Relaxed structures: P63/mmc Cr2AlC(0001) on I4/mcm Zr2Si(101)

21 cells of Cr2AlC(0001) on 5 of Zr2Si(101), with [11-20] along [10-1]; the film is strained by +0.0% and −3.4% in the plane and +0.8% along its normal. The learned potential PET-MAD placed the film on the substrate, for up to three pairs of terminations. DFT then relaxed up to 6 Å on each side of the interface, with the rest of the substrate held and the rest of the film rigid, and the same atoms of each slab alone.

The interface (42 Al, 42 C, 84 Cr, 30 Si and 60 Zr atoms), relaxed in r2SCAN+rVV10:
258
Lattice="6.6733 5.2154 0 -13.5267 10.4308 0 0 0 38.4" pbc="T T F"
Zr 0.395 3.161 7.413
Zr -9.055 8.377 7.413
Zr -3.681 8.377 7.413
Zr 1.694 8.377 7.413
Zr -7.757 13.592 7.413
Si 0.421 0.385 7.625
Si -3.655 5.601 7.625
Si 1.72 5.601 7.625
Si -7.731 10.816 7.625
Si -2.356 10.816 7.625
Zr -6.328 6.293 8.11
Zr -0.954 6.293 8.11
Zr 4.421 6.293 8.11
Zr -10.404 11.508 8.11
Zr -5.03 11.508 8.11
Zr -2.208 3.783 9.315
Zr 3.167 3.783 9.315
Zr -11.659 8.998 9.315
Zr -6.284 8.998 9.315
Zr -0.91 8.998 9.315
Si -4.898 4.581 9.733
Si 0.476 4.581 9.733
Si 5.851 4.581 9.733
Si -8.974 9.796 9.733
Si -3.6 9.796 9.733
Zr 0.58 1.792 10.092
Zr -8.871 7.008 10.092
Zr -3.496 7.008 10.092
Zr 1.879 7.008 10.092
Zr -7.572 12.223 10.092
Zr -6.297 6.343 11.407
Zr -0.922 6.343 11.407
Zr 4.452 6.343 11.407
Zr -10.373 11.559 11.407
Zr -4.998 11.559 11.407
Si -0.828 3.555 11.788
Si 4.547 3.555 11.788
Si -10.279 8.771 11.788
Si -4.904 8.771 11.788
Si 0.471 8.771 11.788
Zr -3.517 4.331 12.173
Zr 1.858 4.331 12.173
Zr -7.593 9.546 12.173
Zr -2.218 9.546 12.173
Zr -6.294 14.762 12.173
Zr -7.634 12.166 13.44
Zr 0.554 1.758 13.482
Zr -8.921 6.955 13.477
Zr -3.527 6.984 13.494
Zr 1.877 6.985 13.5
Si -2.099 2.538 13.889
Si 3.228 2.522 13.863
Si -6.228 7.73 13.872
Si -0.828 7.76 13.868
Si -4.933 12.933 13.851
Zr -6.089 4.946 14.231
Zr 4.649 4.949 14.249
Zr -0.689 4.965 14.233
Zr -10.211 10.143 14.241
Zr -4.823 10.129 14.239
Zr -3.494 4.386 15.533
Zr -7.672 9.531 15.542
Zr -2.261 9.576 15.55
Zr -6.342 14.745 15.521
Zr 1.89 4.344 15.574
Si -7.462 6.718 15.833
Si -6.228 11.921 15.758
Si -2.062 6.761 15.854
Si 3.336 6.767 15.908
Si -11.598 11.928 15.895
Zr -4.834 7.507 16.331
Zr 0.639 7.607 16.296
Zr -3.577 12.6 16.301
Zr -8.928 12.662 16.27
Zr -0.687 2.341 16.372
Zr 4.646 4.95 17.714
Zr -10.418 10.085 17.672
Zr -6.17 4.924 17.776
Zr -0.607 5.194 17.83
Zr -5.184 10.157 17.766
Zr -3.207 3.13 18.12
Si -3.497 5.897 18.143
Si 2.093 5.892 18.147
Zr -1.982 8.125 18.128
Zr -6.279 13.137 18.11
Zr 2.047 3.062 18.17
Zr -7.779 8.036 18.182
Si -13.001 10.768 18.157
Si -7.95 10.845 18.19
Si -2.494 10.778 18.299
Cr -9.336 12.24 20.013
Cr 0.814 8.217 20.079
Cr -4.53 13.006 20.142
Cr -0.686 1.039 20.205
Cr -1.041 3.711 20.181
Cr 3.679 4.522 20.247
Cr -3.635 4.762 20.223
Cr -1.439 6.485 20.182
Cr -3.914 7.488 20.169
Cr -8.977 9.56 20.174
Cr -11.666 10.558 20.175
Cr -6.749 11.268 20.2
Cr -7.192 14.091 20.22
Cr 1.15 5.436 20.286
Cr -6.163 5.839 20.26
Cr -8.656 6.772 20.336
Cr 3.353 7.132 20.252
Cr -6.423 8.519 20.261
Cr -1.705 9.371 20.301
Cr -4.126 10.273 20.255
Cr 1.518 2.751 20.412
C 0.188 6.755 21.227
C 2.397 8.462 21.237
C -10.002 10.795 21.201
C -7.784 12.525 21.199
C -5.548 14.246 21.23
C -1.695 2.263 21.288
C 3.17 3.011 21.305
C 5.321 4.809 21.316
C -2.025 4.983 21.258
C -4.568 6.035 21.302
C -2.343 7.778 21.279
C -9.646 8.07 21.276
C -4.829 8.786 21.293
C -0.068 9.498 21.261
C -7.408 9.794 21.293
C -5.163 11.533 21.259
C 0.888 1.269 21.385
C 0.511 4.012 21.376
C 2.731 5.716 21.396
C -7.087 7.063 21.392
C -2.642 10.536 21.468
Cr -0.736 8.005 22.349
Cr -10.639 9.303 22.328
Cr -8.413 11.05 22.335
Cr -6.185 12.767 22.331
Cr -0.121 2.523 22.442
Cr -2.662 3.515 22.358
Cr -5.186 4.506 22.365
Cr -0.461 5.281 22.387
Cr 4.364 6.02 22.42
Cr -2.964 6.267 22.376
Cr 1.762 7.016 22.38
Cr -5.482 7.305 22.42
Cr -8.067 8.34 22.412
Cr -3.281 8.998 22.432
Cr -5.819 10.051 22.374
Cr -13.239 10.23 22.407
Cr -3.632 11.819 22.426
Cr -10.967 11.961 22.398
Cr -8.781 13.711 22.36
Cr 2.145 4.247 22.457
Cr -1.018 10.762 22.457
Al -0.713 1.068 24.501
Al 1.516 2.799 24.5
Al -1.065 3.815 24.487
Al 3.753 4.547 24.494
Al -3.607 4.805 24.476
Al 1.163 5.555 24.49
Al -6.142 5.813 24.499
Al -1.387 6.558 24.482
Al -8.723 6.829 24.499
Al 3.385 7.294 24.486
Al -3.933 7.543 24.502
Al 0.832 8.293 24.481
Al -6.495 8.565 24.489
Al -1.707 9.281 24.498
Al -9.082 9.564 24.472
Al -4.28 10.296 24.491
Al -11.647 10.518 24.483
Al -6.846 11.289 24.464
Al -9.417 12.267 24.481
Al -4.634 13.04 24.477
Al -7.205 13.987 24.483
Cr -0.048 2.558 26.577
Cr -2.616 3.552 26.577
Cr 2.176 4.297 26.577
Cr -5.184 4.545 26.577
Cr -0.392 5.29 26.577
Cr 4.401 6.035 26.577
Cr -2.96 6.284 26.577
Cr 1.833 7.029 26.577
Cr -5.527 7.277 26.577
Cr -0.735 8.022 26.577
Cr -8.095 8.271 26.577
Cr -3.303 9.016 26.577
Cr -10.663 9.264 26.577
Cr -5.871 10.009 26.577
Cr -13.231 10.257 26.577
Cr -1.079 10.754 26.577
Cr -8.439 11.002 26.577
Cr -3.647 11.748 26.577
Cr -11.007 11.996 26.577
Cr -6.215 12.741 26.577
Cr -8.783 13.734 26.577
C 0.928 1.311 27.675
C -1.64 2.305 27.675
C 3.152 3.05 27.675
C -4.208 3.298 27.675
C 0.584 4.043 27.675
C 5.376 4.788 27.675
C -1.984 5.037 27.675
C 2.808 5.782 27.675
C -4.552 6.03 27.675
C 0.241 6.775 27.675
C -7.12 7.024 27.675
C -2.327 7.769 27.675
C -9.688 8.017 27.675
C -4.895 8.762 27.675
C -0.103 9.507 27.675
C -7.463 9.755 27.675
C -2.671 10.5 27.675
C -10.031 10.749 27.675
C -5.239 11.494 27.675
C -7.807 12.487 27.675
C -5.582 14.226 27.675
Cr -0.665 1.056 28.75
Cr 1.559 2.795 28.75
Cr -1.009 3.788 28.75
Cr 3.784 4.533 28.75
Cr -3.576 4.782 28.75
Cr 1.216 5.527 28.75
Cr -6.144 5.775 28.75
Cr -1.352 6.52 28.75
Cr -8.712 6.768 28.75
Cr 3.44 7.265 28.75
Cr -3.92 7.513 28.75
Cr 0.872 8.258 28.75
Cr -6.488 8.507 28.75
Cr -1.696 9.252 28.75
Cr -9.056 9.5 28.75
Cr -4.263 10.245 28.75
Cr -11.624 10.494 28.75
Cr -6.831 11.239 28.75
Cr -9.399 12.232 28.75
Cr -4.607 12.977 28.75
Cr -7.175 13.971 28.75
Al -0.028 2.546 30.933
Al -2.595 3.54 30.933
Al 2.197 4.285 30.933
Al -5.163 4.533 30.933
Al -0.371 5.278 30.933
Al 4.421 6.023 30.933
Al -2.939 6.272 30.933
Al 1.853 7.017 30.933
Al -5.507 7.265 30.933
Al -0.715 8.01 30.933
Al -8.075 8.259 30.933
Al -3.283 9.004 30.933
Al -10.643 9.252 30.933
Al -5.85 9.997 30.933
Al -13.211 10.246 30.933
Al -1.058 10.742 30.933
Al -8.418 10.991 30.933
Al -3.626 11.736 30.933
Al -10.986 11.984 30.933
Al -6.194 12.729 30.933
Al -8.762 13.722 30.933

The strained slab of P63/mmc Cr2AlC(0001) alone (42 Al, 42 C and 84 Cr atoms), relaxed in r2SCAN+rVV10:
168
Lattice="6.6733 5.2154 0 -13.5267 10.4308 0 0 0 24" pbc="T T F"
Cr -0.648 1.067 6.694
Cr 1.576 2.806 6.694
Cr -0.992 3.799 6.694
Cr 3.801 4.544 6.694
Cr -3.56 4.793 6.694
Cr 1.233 5.538 6.694
Cr -6.128 5.786 6.694
Cr -1.335 6.531 6.694
Cr -8.695 6.78 6.694
Cr 3.457 7.276 6.694
Cr -3.903 7.525 6.694
Cr 0.889 8.27 6.694
Cr -6.471 8.518 6.694
Cr -1.679 9.263 6.694
Cr -9.039 9.511 6.694
Cr -4.247 10.257 6.694
Cr -11.607 10.505 6.694
Cr -6.815 11.25 6.694
Cr -9.383 12.243 6.694
Cr -4.59 12.988 6.694
Cr -7.158 13.982 6.694
C 0.946 1.322 7.722
C -1.622 2.315 7.722
C 3.17 3.06 7.722
C -4.19 3.309 7.722
C 0.602 4.054 7.722
C 5.394 4.799 7.722
C -1.966 5.047 7.722
C 2.826 5.792 7.722
C -4.534 6.041 7.722
C 0.258 6.786 7.722
C -7.102 7.034 7.722
C -2.309 7.779 7.722
C -9.67 8.027 7.722
C -4.877 8.773 7.722
C -0.085 9.517 7.722
C -7.445 9.766 7.722
C -2.653 10.511 7.722
C -10.013 10.759 7.722
C -5.221 11.504 7.722
C -7.789 12.498 7.722
C -5.564 14.236 7.722
Cr -0.024 2.565 8.828
Cr -2.592 3.558 8.828
Cr 2.2 4.303 8.828
Cr -5.16 4.552 8.828
Cr -0.368 5.297 8.828
Cr 4.425 6.042 8.828
Cr -2.936 6.29 8.828
Cr 1.857 7.035 8.828
Cr -5.504 7.284 8.828
Cr -0.711 8.029 8.828
Cr -8.072 8.277 8.828
Cr -3.279 9.022 8.828
Cr -10.64 9.271 8.828
Cr -5.847 10.016 8.828
Cr -13.207 10.264 8.828
Cr -1.055 10.761 8.828
Cr -8.415 11.009 8.828
Cr -3.623 11.754 8.828
Cr -10.983 12.002 8.828
Cr -6.191 12.748 8.828
Cr -8.759 13.741 8.828
Al -0.672 1.099 10.92
Al 1.552 2.837 10.92
Al -1.015 3.831 10.92
Al 3.777 4.576 10.92
Al -3.583 4.824 10.92
Al 1.209 5.569 10.92
Al -6.151 5.818 10.92
Al -1.359 6.563 10.92
Al -8.719 6.811 10.92
Al 3.433 7.308 10.92
Al -3.927 7.556 10.92
Al 0.865 8.301 10.92
Al -6.495 8.55 10.92
Al -1.702 9.295 10.92
Al -9.063 9.543 10.92
Al -4.27 10.288 10.92
Al -11.631 10.537 10.92
Al -6.838 11.281 10.92
Al -9.406 12.275 10.92
Al -4.614 13.02 10.92
Al -7.182 14.013 10.92
Cr -0.028 2.568 13.007
Cr -2.595 3.561 13.007
Cr 2.197 4.306 13.007
Cr -5.163 4.555 13.007
Cr -0.371 5.3 13.007
Cr 4.421 6.045 13.007
Cr -2.939 6.293 13.007
Cr 1.853 7.038 13.007
Cr -5.507 7.287 13.007
Cr -0.715 8.032 13.007
Cr -8.075 8.28 13.007
Cr -3.283 9.025 13.007
Cr -10.643 9.273 13.007
Cr -5.851 10.018 13.007
Cr -13.211 10.267 13.007
Cr -1.058 10.764 13.007
Cr -8.418 11.012 13.007
Cr -3.626 11.757 13.007
Cr -10.986 12.005 13.007
Cr -6.194 12.75 13.007
Cr -8.762 13.744 13.007
C 0.948 1.321 14.105
C -1.62 2.314 14.105
C 3.173 3.059 14.105
C -4.188 3.308 14.105
C 0.605 4.053 14.105
C 5.397 4.798 14.105
C -1.963 5.046 14.105
C 2.829 5.791 14.105
C -4.531 6.039 14.105
C 0.261 6.785 14.105
C -7.099 7.033 14.105
C -2.307 7.778 14.105
C -9.667 8.026 14.105
C -4.875 8.771 14.105
C -0.082 9.516 14.105
C -7.443 9.765 14.105
C -2.65 10.51 14.105
C -10.011 10.758 14.105
C -5.218 11.503 14.105
C -7.786 12.497 14.105
C -5.562 14.235 14.105
Cr -0.644 1.066 15.18
Cr 1.58 2.804 15.18
Cr -0.988 3.798 15.18
Cr 3.804 4.543 15.18
Cr -3.556 4.791 15.18
Cr 1.237 5.536 15.18
Cr -6.124 5.784 15.18
Cr -1.332 6.529 15.18
Cr -8.692 6.778 15.18
Cr 3.461 7.274 15.18
Cr -3.899 7.523 15.18
Cr 0.893 8.268 15.18
Cr -6.467 8.516 15.18
Cr -1.675 9.261 15.18
Cr -9.035 9.51 15.18
Cr -4.243 10.255 15.18
Cr -11.603 10.503 15.18
Cr -6.811 11.248 15.18
Cr -9.379 12.242 15.18
Cr -4.586 12.987 15.18
Cr -7.154 13.98 15.18
Al -0.007 2.556 17.363
Al -2.575 3.549 17.363
Al 2.217 4.294 17.363
Al -5.143 4.543 17.363
Al -0.351 5.288 17.363
Al 4.442 6.033 17.363
Al -2.918 6.281 17.363
Al 1.874 7.026 17.363
Al -5.486 7.275 17.363
Al -0.694 8.02 17.363
Al -8.054 8.268 17.363
Al -3.262 9.013 17.363
Al -10.622 9.262 17.363
Al -5.83 10.007 17.363
Al -13.19 10.255 17.363
Al -1.038 10.752 17.363
Al -8.398 11 17.363
Al -3.606 11.745 17.363
Al -10.966 11.993 17.363
Al -6.173 12.738 17.363
Al -8.741 13.732 17.363

The interface (42 Al, 42 C, 84 Cr, 30 Si and 60 Zr atoms), relaxed in r2SCAN+rVV10:
258
Lattice="6.6733 5.2154 0 -13.5267 10.4308 0 0 0 38.4" pbc="T T F"
Zr 0.395 3.161 7.375
Zr -9.055 8.377 7.375
Zr -3.681 8.377 7.375
Zr 1.694 8.377 7.375
Zr -7.757 13.592 7.375
Si 0.421 0.385 7.587
Si -3.655 5.601 7.587
Si 1.72 5.601 7.587
Si -7.731 10.816 7.587
Si -2.356 10.816 7.587
Zr -6.328 6.293 8.072
Zr -0.954 6.293 8.072
Zr 4.421 6.293 8.072
Zr -10.404 11.508 8.072
Zr -5.03 11.508 8.072
Zr -2.208 3.783 9.277
Zr 3.167 3.783 9.277
Zr -11.659 8.998 9.277
Zr -6.284 8.998 9.277
Zr -0.91 8.998 9.277
Si -4.898 4.581 9.694
Si 0.476 4.581 9.694
Si 5.851 4.581 9.694
Si -8.974 9.796 9.694
Si -3.6 9.796 9.694
Zr 0.58 1.792 10.054
Zr -8.871 7.008 10.054
Zr -3.496 7.008 10.054
Zr 1.879 7.008 10.054
Zr -7.572 12.223 10.054
Zr -6.297 6.343 11.369
Zr -0.922 6.343 11.369
Zr 4.452 6.343 11.369
Zr -10.373 11.559 11.369
Zr -4.998 11.559 11.369
Si -0.828 3.555 11.749
Si 4.547 3.555 11.749
Si -10.279 8.771 11.749
Si -4.904 8.771 11.749
Si 0.471 8.771 11.749
Zr -3.517 4.331 12.135
Zr 1.858 4.331 12.135
Zr -7.593 9.546 12.135
Zr -2.218 9.546 12.135
Zr -6.294 14.762 12.135
Zr 0.537 1.746 13.438
Zr -3.515 6.981 13.425
Zr 1.861 6.976 13.449
Zr -7.626 12.171 13.436
Zr -8.909 6.974 13.452
Si -2.124 2.51 13.826
Si -6.218 7.741 13.827
Si -0.818 7.749 13.813
Si -10.305 12.938 13.819
Si -4.931 12.93 13.829
Zr 4.62 4.933 14.21
Zr -6.087 4.957 14.198
Zr -0.705 4.951 14.194
Zr -10.216 10.135 14.201
Zr -4.816 10.148 14.21
Zr -3.505 4.319 15.489
Zr 1.817 4.295 15.53
Zr -7.661 9.499 15.52
Zr -2.231 9.547 15.488
Zr -6.359 14.693 15.49
Si -2.079 6.73 15.821
Si -11.629 11.873 15.847
Si -6.228 11.885 15.838
Si -7.473 6.719 15.858
Si 3.259 6.701 15.892
Zr -4.781 7.543 16.238
Zr 0.598 7.565 16.247
Zr -0.761 2.296 16.307
Zr -8.962 12.668 16.276
Zr -3.547 12.684 16.282
Zr 4.545 4.895 17.696
Zr -6.027 5.11 17.711
Zr -0.725 5.065 17.719
Zr -10.396 10.099 17.678
Zr -4.877 10.172 17.674
Si 0.506 0.458 17.932
Si -3.334 5.825 17.882
Si 1.928 5.786 17.992
Si -7.696 10.856 18.015
Si -2.122 10.929 18.027
Zr 2.032 2.86 18.12
Zr -3.289 3.089 18.11
Zr -1.817 8.22 18.062
Zr -6.321 13.269 18.131
Zr -7.428 8.124 18.166
Al -4.55 7.716 19.262
Al -1.304 1.557 20.148
Al 0.26 8.737 20.241
Al 3.22 4.98 20.348
Al -4.262 5.14 20.329
Al 0.583 6.023 20.311
Al -9.304 10.04 20.343
Al -11.954 11.105 20.293
Al -9.76 12.779 20.289
Al -7.682 14.622 20.341
Al -1.667 4.175 20.395
Al -6.692 6.333 20.427
Al -1.997 6.901 20.415
Al -9.146 7.294 20.367
Al -2.473 9.68 20.395
Al -7.23 11.781 20.41
Al -4.877 13.665 20.425
Al 0.866 3.383 20.529
Al -4.759 10.982 20.454
Al 2.815 7.669 20.609
Al -6.586 9.096 20.55
Cr -0.201 0.372 22.411
Cr -3.541 6.771 22.427
Cr -1.305 8.519 22.444
Cr -8.912 11.543 22.431
Cr -6.684 13.298 22.439
Cr 2.032 2.105 22.465
Cr -0.607 3.062 22.486
Cr 4.259 3.834 22.475
Cr -3.179 4.058 22.501
Cr 1.649 4.822 22.465
Cr -5.74 5.035 22.475
Cr -0.945 5.761 22.463
Cr 3.865 6.531 22.509
Cr 1.238 7.527 22.46
Cr -8.58 8.806 22.493
Cr -3.86 9.559 22.505
Cr -11.124 9.836 22.468
Cr -6.35 10.56 22.508
Cr -1.607 11.261 22.464
Cr -4.123 12.312 22.487
Cr -6.047 7.774 22.557
C 0.418 1.837 23.536
C 2.644 3.583 23.546
C -2.542 5.554 23.542
C -0.333 7.266 23.543
C -2.884 8.269 23.524
C -0.655 10.004 23.547
C -10.514 11.301 23.549
C -8.294 13.026 23.534
C -6.072 14.787 23.521
C -2.192 2.807 23.577
C -4.774 3.794 23.564
C 0.049 4.543 23.557
C 4.883 5.307 23.55
C 2.265 6.298 23.561
C -5.091 6.513 23.58
C -7.639 7.533 23.575
C -10.175 8.569 23.567
C -5.421 9.286 23.604
C -7.961 10.301 23.561
C -3.193 11.021 23.564
C -5.73 12.054 23.566
Cr -1.18 1.572 24.643
Cr 1.04 3.319 24.641
Cr -1.553 4.303 24.647
Cr 3.263 5.055 24.648
Cr 0.669 6.036 24.639
Cr -1.911 7.028 24.627
Cr 0.309 8.756 24.641
Cr -2.238 9.755 24.64
Cr -9.555 10.05 24.646
Cr -12.129 11.042 24.632
Cr -7.337 11.792 24.646
Cr -9.899 12.774 24.634
Cr -5.113 13.537 24.639
Cr -7.661 14.508 24.627
Cr -4.122 5.285 24.654
Cr -6.689 6.27 24.661
Cr -9.227 7.294 24.652
Cr 2.885 7.777 24.654
Cr -4.447 8.021 24.653
Cr -7.014 9.04 24.669
Cr -4.784 10.79 24.666
Al -0.205 0.318 26.732
Al 2.019 2.057 26.732
Al -0.549 3.05 26.732
Al 4.244 3.795 26.732
Al -3.117 4.044 26.732
Al 1.675 4.789 26.732
Al -5.685 5.037 26.732
Al -0.892 5.782 26.732
Al 3.9 6.527 26.732
Al -3.46 6.776 26.732
Al 1.332 7.521 26.732
Al -6.028 7.769 26.732
Al -1.236 8.514 26.732
Al -8.596 8.762 26.732
Al -3.804 9.508 26.732
Al -11.164 9.756 26.732
Al -6.372 10.501 26.732
Al -1.579 11.246 26.732
Al -8.94 11.494 26.732
Al -4.147 12.239 26.732
Al -6.715 13.233 26.732
Cr -1.182 1.574 28.835
Cr 1.043 3.313 28.835
Cr -1.525 4.306 28.835
Cr 3.267 5.051 28.835
Cr -4.093 5.3 28.835
Cr 0.699 6.044 28.835
Cr -6.661 6.293 28.835
Cr -1.869 7.038 28.835
Cr -9.229 7.286 28.835
Cr 2.924 7.783 28.835
Cr -4.437 8.031 28.835
Cr 0.356 8.776 28.835
Cr -7.005 9.025 28.835
Cr -2.212 9.77 28.835
Cr -9.572 10.018 28.835
Cr -4.78 10.763 28.835
Cr -12.14 11.012 28.835
Cr -7.348 11.757 28.835
Cr -9.916 12.75 28.835
Cr -5.124 13.495 28.835
Cr -7.692 14.489 28.835
C 0.408 1.828 29.951
C -2.159 2.821 29.951
C 2.633 3.566 29.951
C -4.727 3.814 29.951
C 0.065 4.559 29.951
C 4.857 5.304 29.951
C -2.503 5.553 29.951
C 2.289 6.298 29.951
C -5.071 6.546 29.951
C -0.279 7.291 29.951
C -7.639 7.54 29.951
C -2.847 8.285 29.951
C -10.207 8.533 29.951
C -5.415 9.278 29.951
C -0.622 10.023 29.951
C -7.982 10.272 29.951
C -3.19 11.017 29.951
C -10.55 11.265 29.951
C -5.758 12.01 29.951
C -8.326 13.004 29.951
C -6.102 14.742 29.951
Cr -0.224 0.342 30.998
Cr 2.001 2.081 30.998
Cr -0.567 3.074 30.998
Cr 4.225 3.819 30.998
Cr -3.135 4.068 30.998
Cr 1.657 4.813 30.998
Cr -5.703 5.061 30.998
Cr -0.911 5.806 30.998
Cr 3.882 6.551 30.998
Cr -3.479 6.8 30.998
Cr 1.314 7.544 30.998
Cr -6.047 7.793 30.998
Cr -1.254 8.538 30.998
Cr -8.614 8.786 30.998
Cr -3.822 9.531 30.998
Cr -11.182 9.78 30.998
Cr -6.39 10.525 30.998
Cr -1.598 11.27 30.998
Cr -8.958 11.518 30.998
Cr -4.166 12.263 30.998
Cr -6.734 13.257 30.998

The strained slab of P63/mmc Cr2AlC(0001) alone (42 Al, 42 C and 84 Cr atoms), relaxed in r2SCAN+rVV10:
168
Lattice="6.6733 5.2154 0 -13.5267 10.4308 0 0 0 24" pbc="T T F"
Al -1.205 1.577 6.734
Al 1.02 3.316 6.734
Al -1.549 4.309 6.734
Al 3.244 5.054 6.734
Al -4.116 5.302 6.734
Al 0.676 6.047 6.734
Al -6.684 6.296 6.734
Al -1.892 7.041 6.734
Al -9.252 7.289 6.734
Al 2.9 7.786 6.734
Al -4.46 8.034 6.734
Al 0.332 8.779 6.734
Al -7.028 9.027 6.734
Al -2.236 9.773 6.734
Al -9.596 10.021 6.734
Al -4.803 10.766 6.734
Al -12.164 11.014 6.734
Al -7.371 11.759 6.734
Al -9.939 12.753 6.734
Al -5.147 13.498 6.734
Al -7.715 14.491 6.734
Cr -0.226 0.325 8.833
Cr 1.998 2.064 8.833
Cr -0.57 3.057 8.833
Cr 4.223 3.802 8.833
Cr -3.138 4.05 8.833
Cr 1.654 4.795 8.833
Cr -5.706 5.044 8.833
Cr -0.913 5.789 8.833
Cr 3.879 6.534 8.833
Cr -3.481 6.782 8.833
Cr 1.311 7.527 8.833
Cr -6.049 7.776 8.833
Cr -1.257 8.521 8.833
Cr -8.617 8.769 8.833
Cr -3.825 9.514 8.833
Cr -11.185 9.762 8.833
Cr -6.393 10.508 8.833
Cr -1.601 11.253 8.833
Cr -8.961 11.501 8.833
Cr -4.168 12.246 8.833
Cr -6.736 13.239 8.833
C 0.403 1.812 9.923
C -2.164 2.805 9.923
C 2.628 3.55 9.923
C -4.732 3.799 9.923
C 0.06 4.544 9.923
C 4.852 5.289 9.923
C -2.508 5.537 9.923
C 2.284 6.282 9.923
C -5.076 6.531 9.923
C -0.284 7.276 9.923
C -7.644 7.524 9.923
C -2.852 8.269 9.923
C -10.212 8.517 9.923
C -5.42 9.262 9.923
C -0.627 10.008 9.923
C -7.987 10.256 9.923
C -3.195 11.001 9.923
C -10.555 11.249 9.923
C -5.763 11.994 9.923
C -8.331 12.988 9.923
C -6.106 14.726 9.923
Cr -1.192 1.561 11.011
Cr 1.032 3.299 11.011
Cr -1.536 4.293 11.011
Cr 3.257 5.038 11.011
Cr -4.103 5.286 11.011
Cr 0.689 6.031 11.011
Cr -6.671 6.28 11.011
Cr -1.879 7.025 11.011
Cr -9.239 7.273 11.011
Cr 2.913 7.77 11.011
Cr -4.447 8.018 11.011
Cr 0.345 8.763 11.011
Cr -7.015 9.011 11.011
Cr -2.222 9.757 11.011
Cr -9.583 10.005 11.011
Cr -4.79 10.75 11.011
Cr -12.151 10.998 11.011
Cr -7.358 11.743 11.011
Cr -9.926 12.737 11.011
Cr -5.134 13.482 11.011
Cr -7.702 14.475 11.011
Al -0.207 0.3 13.1
Al 2.017 2.038 13.1
Al -0.551 3.032 13.1
Al 4.242 3.777 13.1
Al -3.119 4.025 13.1
Al 1.674 4.77 13.1
Al -5.687 5.018 13.1
Al -0.894 5.763 13.1
Al 3.898 6.508 13.1
Al -3.462 6.757 13.1
Al 1.33 7.502 13.1
Al -6.03 7.75 13.1
Al -1.238 8.495 13.1
Al -8.598 8.744 13.1
Al -3.806 9.489 13.1
Al -11.166 9.737 13.1
Al -6.374 10.482 13.1
Al -1.581 11.227 13.1
Al -8.941 11.476 13.1
Al -4.149 12.221 13.1
Al -6.717 13.214 13.1
Cr -1.183 1.556 15.204
Cr 1.041 3.294 15.204
Cr -1.527 4.287 15.204
Cr 3.265 5.032 15.204
Cr -4.095 5.281 15.204
Cr 0.698 6.026 15.204
Cr -6.663 6.274 15.204
Cr -1.871 7.019 15.204
Cr -9.231 7.268 15.204
Cr 2.922 7.764 15.204
Cr -4.438 8.013 15.204
Cr 0.354 8.758 15.204
Cr -7.006 9.006 15.204
Cr -2.214 9.751 15.204
Cr -9.574 10 15.204
Cr -4.782 10.745 15.204
Cr -12.142 10.993 15.204
Cr -7.35 11.738 15.204
Cr -9.918 12.731 15.204
Cr -5.125 13.476 15.204
Cr -7.693 14.47 15.204
C 0.407 1.809 16.32
C -2.161 2.802 16.32
C 2.631 3.547 16.32
C -4.729 3.796 16.32
C 0.063 4.541 16.32
C 4.856 5.286 16.32
C -2.505 5.534 16.32
C 2.287 6.279 16.32
C -5.073 6.528 16.32
C -0.28 7.273 16.32
C -7.641 7.521 16.32
C -2.848 8.266 16.32
C -10.209 8.514 16.32
C -5.416 9.259 16.32
C -0.624 10.004 16.32
C -7.984 10.253 16.32
C -3.192 10.998 16.32
C -10.552 11.246 16.32
C -5.76 11.991 16.32
C -8.328 12.985 16.32
C -6.103 14.723 16.32
Cr -0.225 0.324 17.366
Cr 1.999 2.062 17.366
Cr -0.569 3.055 17.366
Cr 4.223 3.8 17.366
Cr -3.137 4.049 17.366
Cr 1.656 4.794 17.366
Cr -5.705 5.042 17.366
Cr -0.912 5.787 17.366
Cr 3.88 6.532 17.366
Cr -3.48 6.781 17.366
Cr 1.312 7.526 17.366
Cr -6.048 7.774 17.366
Cr -1.256 8.519 17.366
Cr -8.616 8.768 17.366
Cr -3.824 9.513 17.366
Cr -11.184 9.761 17.366
Cr -6.392 10.506 17.366
Cr -1.599 11.251 17.366
Cr -8.96 11.499 17.366
Cr -4.167 12.245 17.366
Cr -6.735 13.238 17.366
